Relaxed structures: SrScCuTe3

In SrScCuTe3, a fraction x of the Cu atoms was replaced by Ag. Every composition used one cell of 12 atoms with 2 of these sites, and the atoms and the lattice relaxed.

SrScCuTe3 (Cmcm), relaxed in PBEsol (VASP):
{"group": "Cmcm", "cell": {"a": 4.203, "b": 14.124, "c": 10.812}, "sites": [["Cu", "4c", 0, 0.4682, 0.25], ["Sc", "4a", 0, 0, 0], ["Sr", "4c", 0, 0.2427, 0.75], ["Te", "4c", 0, 0.0766, 0.25], ["Te", "8f", 0, 0.3617, 0.0543]]}

Sr2Sc2CuAgTe6 (Amm2), relaxed in PBEsol (VASP):
{"group": "Amm2", "cell": {"a": 10.884, "b": 4.24, "c": 14.225}, "sites": [["Ag", "2b", 0.5, 0, 0.5339], ["Cu", "2a", 0, 0, 0.4699], ["Sc", "4c", 0.249, 0, 0.9997], ["Sr", "2a", 0, 0, 0.7585], ["Sr", "2b", 0.5, 0, 0.2369], ["Te", "2a", 0, 0, 0.0764], ["Te", "2b", 0.5, 0, 0.9129], ["Te", "4c", 0.1941, 0, 0.3641], ["Te", "4c", 0.2931, 0, 0.642]]}

Sr2Sc2CuAgTe6 (Amm2), relaxed in r2SCAN (VASP):
{"group": "Amm2", "cell": {"a": 11.091, "b": 4.306, "c": 14.487}, "sites": [["Ag", "2b", 0.5, 0, 0.5329], ["Cu", "2a", 0, 0, 0.4712], ["Sc", "4c", 0.248, 0, 0.9995], ["Sr", "2a", 0, 0, 0.7565], ["Sr", "2b", 0.5, 0, 0.2384], ["Te", "2a", 0, 0, 0.0759], ["Te", "2b", 0.5, 0, 0.9133], ["Te", "4c", 0.1911, 0, 0.3666], ["Te", "4c", 0.2952, 0, 0.6397]]}

SrScAgTe3 (Cmcm), relaxed in HSE06 (VASP):
{"group": "Cmcm", "cell": {"a": 4.342, "b": 14.528, "c": 11.1}, "sites": [["Ag", "4c", 0, 0.4679, 0.25], ["Sc", "4a", 0, 0, 0], ["Sr", "4c", 0, 0.2388, 0.75], ["Te", "4c", 0, 0.0858, 0.25], ["Te", "8f", 0, 0.3621, 0.0446]]}
